Relaxed crystal structures

LiZr2(PO4)3 (R-3c), relaxed in r2SCAN:
{"group": "R-3c", "cell": {"a": 8.852, "c": 21.896}, "sites": [["Li", "6b", 0, 0, 0], ["Zr", "12c", 0, 0, 0.1425], ["P", "18e", 0.2942, 0, 0.25], ["O", "36f", 0.0018, 0.1949, 0.307], ["O", "36f", 0.0205, 0.1906, 0.92]]}

BaMo(PO4)2 (C2/m), relaxed in r2SCAN:
{"group": "C2/m", "cell": {"a": 8.244, "b": 5.292, "c": 7.843, "beta": 94.82}, "sites": [["Ba", "2c", 0, 0, 0.5], ["Mo", "2a", 0, 0, 0], ["P", "4i", 0.3703, 0, 0.2104], ["O", "4i", 0.235, 0, 0.0624], ["O", "4i", 0.3127, 0, 0.3883], ["O", "8j", 0.4755, 0.2388, 0.1885]]}

NiPO4 (P3121), relaxed in r2SCAN:
{"group": "P3_121", "cell": {"a": 4.878, "c": 11.186}, "sites": [["Ni", "3a", 0.4674, 0, "1/3"], ["P", "3b", 0.4702, 0, "5/6"], ["O", "6c", 0.3905, 0.3104, 0.3913], ["O", "6c", 0.4256, 0.2817, 0.8673]]}

KOs(PO4)2 (C2/m), relaxed in r2SCAN:
{"group": "C2/m", "cell": {"a": 8.127, "b": 5.194, "c": 8.012, "beta": 94.44}, "sites": [["K", "2c", 0, 0, 0.5], ["Os", "2a", 0, 0, 0], ["P", "4i", 0.3686, 0, 0.2003], ["O", "4i", 0.2355, 0, 0.0496], ["O", "4i", 0.3098, 0, 0.3699], ["O", "8j", 0.48, 0.2401, 0.1726]]}

KOs(PO4)2 (C2/m), relaxed in HSE06:
{"group": "C2/m", "cell": {"a": 8.213, "b": 5.171, "c": 8.219, "beta": 93.15}, "sites": [["K", "2c", 0, 0, 0.5], ["Os", "2a", 0, 0, 0], ["P", "4i", 0.3622, 0, 0.1963], ["O", "4i", 0.2294, 0, 0.0544], ["O", "4i", 0.3056, 0, 0.363], ["O", "8j", 0.4716, 0.2407, 0.1661]]}

KRu(PO4)2 (C2/m), relaxed in r2SCAN:
{"group": "C2/m", "cell": {"a": 8.081, "b": 5.187, "c": 7.98, "beta": 94.68}, "sites": [["K", "2c", 0, 0, 0.5], ["Ru", "2a", 0, 0, 0], ["P", "4i", 0.3699, 0, 0.1991], ["O", "4i", 0.2357, 0, 0.0475], ["O", "4i", 0.3105, 0, 0.3694], ["O", "8j", 0.4819, 0.2405, 0.1729]]}

CsOs(PO4)2 (C2/m), relaxed in r2SCAN:
{"group": "C2/m", "cell": {"a": 8.229, "b": 5.204, "c": 8.846, "beta": 95.46}, "sites": [["Cs", "2c", 0, 0, 0.5], ["Os", "2a", 0, 0, 0], ["P", "4i", 0.3709, 0, 0.1809], ["O", "4i", 0.2334, 0, 0.0475], ["O", "4i", 0.3191, 0, 0.3362], ["O", "8j", 0.4799, 0.239, 0.1547]]}

OsNbO2(PO4)2 (P-1), relaxed in r2SCAN:
{"group": "P-1", "cell": {"a": 5.283, "b": 5.115, "c": 7.348, "alpha": 110.14, "beta": 110.78, "gamma": 89.82}, "sites": [["Os", "1e", 0.5, 0.5, 0], ["Nb", "1h", 0.5, 0.5, 0.5], ["P", "2i", 0.862, 0.1102, 0.2416], ["O", "2i", 0.4449, 0.5772, 0.2536], ["O", "2i", 0.1671, 0.2096, 0.3426], ["O", "2i", 0.8238, 0.788, 0.1479], ["O", "2i", 0.7318, 0.2183, 0.0611], ["O", "2i", 0.7318, 0.2127, 0.4057]]}

Os2SiO4(PO4)2 (C2/c), relaxed in r2SCAN:
{"group": "C2/c", "cell": {"a": 14.813, "b": 8.566, "c": 8.853, "beta": 124.03}, "sites": [["Os", "8f", 0.106, 0.2499, 0.0705], ["Si", "4e", 0, 0.0388, 0.25], ["P", "8f", 0.3609, 0.1119, 0.2558], ["O", "8f", 0.1496, 0.4383, 0.2226], ["O", "8f", 0.427, 0.4315, 0.0708], ["O", "8f", 0.26, 0.1999, 0.215], ["O", "8f", 0.377, 0.1281, 0.1008], ["O", "8f", 0.4544, 0.1843, 0.4353], ["O", "8f", 0.0853, 0.1455, 0.2362]]}

RuTc(PO4)3 (R-3), relaxed in r2SCAN:
{"group": "R-3", "cell": {"a": 8.343, "c": 22.07}, "sites": [["Ru", "6c", 0, 0, 0.1418], ["Tc", "6c", 0, 0, 0.6464], ["P", "18f", 0.2863, 0.0047, 0.2506], ["O", "18f", 0.1929, 0.0027, 0.1904], ["O", "18f", 0.1712, 0.195, 0.0894], ["O", "18f", 0.081, 0.8611, 0.6982], ["O", "18f", 0.8567, 0.7746, 0.5955]]}
